Relaxed surfaces of CuS2B3P2 (P-4m2)

Miller indices refer to the conventional cell with roughly a = 3.3 Å, c = 9.8 Å. A slab's termination, or an adsorbate's site, needn't be the most stable one. Unless it was free, the lattice is the bulk crystal's, which may come from another functional.

A (001) slab (12 B, 4 Cu, 8 P and 8 S atoms), relaxed in r2SCAN:
32
Lattice="4.5709 0 0 0 4.5709 0 0 0 33.9663" pbc="T T F"
Cu 0 0 7.586
S 1.269 1.269 8.635
S 3.302 3.302 8.635
B 2.285 0 9.77
B 0 2.285 9.77
P 3.439 1.132 10.895
P 1.132 3.439 10.895
B 0 0 12.036
B 2.285 2.285 12.017
P 1.145 1.145 13.158
P 3.426 3.426 13.158
B 2.285 0 14.283
B 0 2.285 14.283
S 3.429 1.142 15.412
S 1.142 3.429 15.412
Cu 0 0 16.985
Cu 2.285 2.285 16.982
S 1.144 1.144 18.554
S 3.427 3.427 18.554
B 2.285 0 19.683
B 0 2.285 19.683
P 3.43 1.141 20.808
P 1.141 3.43 20.808
B 0 0 21.949
B 2.285 2.285 21.93
P 1.153 1.153 23.071
P 3.418 3.418 23.071
B 2.285 0 24.196
B 0 2.285 24.196
S 3.554 1.017 25.331
S 1.017 3.554 25.331
Cu 2.285 2.285 26.381

A (001) slab (12 B, 4 Cu, 8 P and 8 S atoms), relaxed in r2SCAN with the first 16 atoms held:
32
Lattice="3.2321 0 0 0 6.4642 0 0 0 32.3955" pbc="T T F"
P 0 1.616 11.588
P 0 4.848 11.588
B 1.616 1.616 12.712
B 1.616 4.848 12.712
S 1.616 0 13.842
S 1.616 3.232 13.842
Cu 0 0 15.412
Cu 0 3.232 15.412
S 0 1.616 16.983
S 0 4.848 16.983
B 1.616 1.616 18.113
B 1.616 4.848 18.113
P 1.616 0 19.237
P 1.616 3.232 19.237
B 0 0 20.369
B 0 3.232 20.369
S 0 1.616 7.066
S 0 4.848 7.066
B 1.616 1.616 8.172
B 1.616 4.848 8.172
P 1.616 0 9.326
P 1.616 3.232 9.326
B 0 0 10.457
B 0 3.232 10.457
P 0 1.616 21.51
P 0 4.848 21.493
B 1.616 1.616 22.639
B 1.616 4.848 22.613
S 1.616 3.254 23.764
S 1.616 6.442 23.764
Cu 0 0.447 25.277
Cu 0 2.785 25.277

A (114) slab (21 B, 7 Cu, 14 P and 14 S atoms), relaxed in r2SCAN:
56
Lattice="4.5709 0 0 0 13.4849 0 0 0 24.6702" pbc="T T F"
S 3.792 5.299 6.836
P 3.511 2.197 7.142
P 3.377 12.477 7.25
S 3.193 9.366 7.437
Cu 4.221 7.325 7.546
B 4.514 3.81 7.58
B 4.378 0.592 7.663
B 4.235 10.883 7.812
Cu 2.519 5.824 8.734
B 2.381 2.208 8.83
S 1.356 3.878 8.773
P 1.216 0.624 8.915
B 2.28 12.478 8.987
B 2.223 9.279 9.148
P 1.11 10.89 9.075
S 1.135 7.677 9.169
B 0.027 0.666 10.543
S 3.498 2.273 10.453
Cu 0.054 4.209 10.603
P 3.43 12.548 10.604
P 3.422 9.326 10.723
B 4.552 10.944 10.698
S 3.441 6.128 10.831
B 0.009 7.72 10.789
S 1.17 0.716 12.139
B 2.3 12.597 12.217
Cu 2.329 2.639 12.335
B 2.288 9.382 12.335
P 1.15 10.991 12.282
P 1.15 7.773 12.388
S 1.17 4.563 12.532
B 2.3 6.167 12.453
S 3.441 12.636 13.839
P 3.422 9.438 13.948
B 0.009 11.044 13.881
B 4.552 7.82 13.972
Cu 0.054 1.07 14.067
B 0.027 4.613 14.127
P 3.43 6.216 14.067
S 3.498 3.006 14.218
B 2.223 9.485 15.522
S 1.135 11.086 15.501
P 1.11 7.874 15.595
B 2.28 6.286 15.683
B 2.381 3.071 15.84
P 1.216 4.655 15.755
S 1.356 1.4 15.897
Cu 2.519 12.94 15.936
B 4.235 7.881 16.858
B 4.378 4.686 17.007
B 4.514 1.468 17.09
Cu 4.221 11.438 17.124
S 3.193 9.398 17.234
P 3.377 6.287 17.42
P 3.511 3.082 17.528
S 3.792 13.465 17.834

A (100) slab (12 B, 4 Cu, 8 P and 8 S atoms), relaxed in r2SCAN with the first 16 atoms held:
32
Lattice="3.2321 0 0 0 9.9132 0 0 0 25.4523" pbc="T T F"
Cu 0 0 10.302
S 1.616 1.571 10.302
B 0 4.957 10.302
P 1.616 6.089 10.302
B 1.616 2.7 11.918
P 0 3.824 11.918
B 1.616 7.213 11.918
S 0 8.342 11.918
Cu 0 0 13.534
S 1.616 1.571 13.534
B 0 4.957 13.534
P 1.616 6.089 13.534
B 1.616 2.7 15.15
P 0 3.824 15.15
B 1.616 7.213 15.15
S 0 8.342 15.15
P 1.616 6.084 6.95
S 1.616 1.711 7.072
B 0 5.161 7.442
Cu 0 0.29 7.469
B 1.616 7.205 8.63
S 0 8.338 8.566
B 1.616 2.667 8.7
P 0 3.779 8.719
S 1.616 1.481 16.714
B 0 4.984 16.787
P 1.616 6.123 16.792
Cu 0 9.745 16.922
B 1.616 2.917 17.892
B 1.616 7.5 18.129
P 0 3.814 18.447
S 0 8.255 18.76

A (113) slab (36 B, 12 Cu, 24 P and 24 S atoms), relaxed in r2SCAN with the first 34 atoms held:
96
Lattice="9.1417 0 0 2.2854 12.0532 0 0 0 25.4179" pbc="T T F"
B 4.571 1.476 10.829
B 9.142 1.476 10.829
P 5.714 11.948 11.125
P 10.284 11.948 11.125
B 2.285 10.374 11.425
B 6.856 10.374 11.425
S 5.714 8.795 11.723
S 10.284 8.795 11.723
S 1.143 4.911 11.815
S 5.714 4.911 11.815
Cu 2.285 6.853 11.769
Cu 6.856 6.853 11.769
B 2.285 3.332 12.113
B 6.856 3.332 12.113
P 1.143 1.758 12.413
P 5.714 1.758 12.413
B 2.285 0.176 12.709
B 6.856 0.176 12.709
P 3.428 10.648 13.005
P 7.999 10.648 13.005
B 4.571 9.074 13.305
B 9.142 9.074 13.305
Cu 4.571 5.553 13.649
Cu 9.142 5.553 13.649
S 3.428 7.495 13.602
S 7.999 7.495 13.602
S 3.428 3.611 13.695
S 7.999 3.611 13.695
B 4.571 2.032 13.992
B 9.142 2.032 13.992
P 3.428 0.458 14.293
P 7.999 0.458 14.293
B 2.285 10.93 14.589
B 6.856 10.93 14.589
P 7.922 2.756 7.348
P 3.758 2.72 7.567
S 6.522 7.262 7.585
B 8.612 4.522 7.802
S 1.5 7.56 7.785
S 10.075 11.649 7.827
S 5.513 11.497 7.853
B 8.815 1.18 7.998
B 4.274 0.983 8.084
B 7.664 5.961 8.23
Cu 6.624 9.428 8.17
Cu 1.963 9.651 8.259
P 5.402 4.085 8.506
P 1.2 4.513 8.671
B 2.188 6.221 8.762
B 2.294 2.866 8.949
B 6.754 2.734 8.984
P 1.147 1.27 9.222
P 5.728 1.129 9.295
Cu 5.305 7.828 9.534
B 9.111 11.638 9.585
B 4.51 11.694 9.552
Cu 9.426 8.136 9.691
S 3.437 10.11 9.847
S 8.008 10.056 9.822
S 3.637 6.322 9.92
S 8.158 6.23 10.015
B 4.556 4.578 10.23
B 9.163 4.629 10.314
P 7.963 3.054 10.537
P 3.395 3.073 10.57
P 5.689 9.328 14.857
P 10.274 9.366 14.86
B 2.292 7.778 15.106
B 6.86 7.808 15.164
S 5.891 6.104 15.519
S 1.216 6.235 15.451
S 1.139 2.244 15.6
S 5.735 2.374 15.57
Cu 2.443 4.268 15.732
B 6.83 0.797 15.836
B 2.248 0.657 15.889
Cu 7.493 4.536 15.895
P 8.025 11.29 16.107
P 3.429 11.116 16.209
B 9.093 9.724 16.391
B 4.6 9.51 16.496
B 4.432 6.212 16.678
P 3.441 7.905 16.77
P 7.866 8.284 16.785
Cu 4.222 2.775 17.143
Cu 9.406 3.501 17.078
B 9.591 6.785 17.173
B 6.599 11.313 17.356
B 11.075 11.293 17.419
S 3.224 0.769 17.608
S 7.804 0.804 17.555
S 3.721 4.859 17.607
B 1.684 7.993 17.629
S 8.647 5.306 17.897
P 6.119 9.565 17.899
P 10.183 9.743 18.09

A (201) slab (21 B, 7 Cu, 14 P and 14 S atoms), relaxed in r2SCAN with the first 21 atoms held:
56
Lattice="3.2321 0 0 0 20.088 0 0 0 25.0522" pbc="T T F"
S 1.616 1.03 10.513
B 1.616 12.189 10.694
P 0 13.298 10.875
B 0 4.372 11.057
P 1.616 5.49 11.24
B 1.616 16.643 11.421
S 0 17.758 11.602
Cu 0 9.264 11.855
S 1.616 10.814 12.108
B 1.616 1.885 12.289
P 0 2.994 12.47
B 0 14.156 12.652
P 1.616 15.274 12.835
B 1.616 6.339 13.015
S 0 7.454 13.197
Cu 0 19.048 13.45
S 1.616 0.51 13.703
B 1.616 11.669 13.884
P 0 12.778 14.065
B 0 3.852 14.247
P 1.616 4.97 14.43
S 1.616 1.531 7.407
Cu 0 0.048 7.648
P 0 13.898 7.574
S 0 17.966 7.808
P 1.616 6.005 7.917
B 1.616 12.934 7.968
B 0 5.013 8.257
B 1.616 17.231 8.408
S 1.616 11.352 8.948
Cu 0 9.877 9.019
B 1.616 2.345 9.103
P 0 3.444 9.297
B 0 14.68 9.458
P 1.616 15.795 9.643
B 1.616 6.829 9.759
S 0 7.953 9.895
Cu 0 19.562 10.356
B 1.616 16.093 14.64
S 0 17.204 14.887
Cu 0 8.624 15.148
S 1.616 10.219 15.186
B 1.616 1.32 15.464
P 0 2.428 15.623
B 0 13.606 15.86
P 1.616 14.711 16.052
B 1.616 5.855 16.275
Cu 0 18.821 16.352
S 0 6.935 16.626
B 1.616 11.4 16.612
S 1.616 0.104 16.91
B 0 3.595 17.101
P 0 12.192 17.317
P 1.616 4.419 17.724
B 1.616 15.66 17.72
S 0 16.173 18.533

A (110) slab (15 B, 5 Cu, 10 P and 10 S atoms), relaxed in r2SCAN with the first 16 atoms held:
40
Lattice="4.5709 0 0 0 9.9132 0 0 0 26.7098" pbc="T T F"
Cu 0 0 11.641
B 2.285 2.7 11.641
B 0 4.957 11.641
B 2.285 7.213 11.641
S 1.143 1.571 12.784
P 3.428 3.824 12.784
P 1.143 6.089 12.784
S 3.428 8.342 12.784
Cu 2.285 0 13.926
B 0 2.7 13.926
B 2.285 4.957 13.926
B 0 7.213 13.926
S 3.428 1.571 15.069
P 1.143 3.824 15.069
P 3.428 6.089 15.069
S 1.143 8.342 15.069
S 0.082 2.377 7.737
Cu 4.317 0.248 7.935
S 3.889 8.057 8.025
Cu 1.948 1.469 8.567
B 4.073 3.1 9.431
B 4.559 7.487 9.541
B 2.853 4.42 9.728
S 3.254 1.596 10.408
S 1.327 8.391 10.437
P 1.129 3.839 10.478
P 3.508 6.099 10.469
B 2.285 2.678 16.167
B 0.001 4.957 16.189
B 2.284 7.235 16.166
Cu 0.001 0 16.37
P 3.367 3.807 17.295
P 1.205 6.106 17.295
S 1.3 1.614 17.515
S 3.27 8.299 17.514
B 0.261 3.012 18.202
B 4.31 6.902 18.201
B 2.286 4.957 18.472
P 0.815 4.134 19.598
P 3.757 5.78 19.597

A (100) slab (24 B, 8 Cu, 16 P and 16 S atoms), relaxed in r2SCAN:
64
Lattice="3.2321 0 0 0 19.8263 0 0 0 27.0683" pbc="T T F"
P 1.616 6.1 6.987
S 1.616 1.479 7.266
B 0 5.184 7.457
Cu 0 0.039 7.726
S 0 17.671 8.022
S 0 8.483 8.408
B 1.616 7.364 8.572
P 0 13.617 8.627
B 1.616 2.654 8.74
P 0 3.784 8.71
B 1.616 17.066 8.763
B 1.616 12.741 9.229
P 1.616 6.208 10.238
Cu 0 9.826 10.201
B 0 5.053 10.274
B 0 14.766 10.298
P 1.616 15.892 10.26
S 1.616 1.625 10.37
Cu 0 0.108 10.49
S 1.616 11.382 10.481
S 0 18.188 11.731
B 1.616 17.064 11.85
B 1.616 2.769 11.912
P 0 3.906 11.891
B 1.616 7.259 11.921
S 0 8.402 11.957
B 1.616 12.569 12.038
P 0 13.712 11.971
S 1.616 1.571 13.436
Cu 0 19.78 13.362
B 0 4.989 13.527
P 1.616 6.118 13.541
B 0 14.902 13.541
P 1.616 16.031 13.527
S 1.616 11.484 13.632
Cu 0 9.867 13.706
B 1.616 2.656 15.03
P 0 3.798 15.097
B 1.616 17.172 15.147
S 0 18.315 15.111
B 1.616 7.151 15.219
B 1.616 12.682 15.156
P 0 13.819 15.177
S 0 8.275 15.337
S 1.616 1.469 16.587
Cu 0 10.022 16.579
S 1.616 11.538 16.698
B 0 4.853 16.77
P 1.616 5.979 16.808
B 0 14.967 16.794
P 1.616 16.121 16.831
Cu 0 19.739 16.868
B 1.616 2.827 17.839
B 1.616 7.153 18.306
B 1.616 12.567 18.328
P 0 3.704 18.441
P 0 13.697 18.358
B 1.616 17.277 18.496
S 0 18.396 18.661
S 0 7.758 19.047
Cu 0 9.952 19.343
B 0 15.098 19.611
S 1.616 11.392 19.802
P 1.616 16.013 20.081
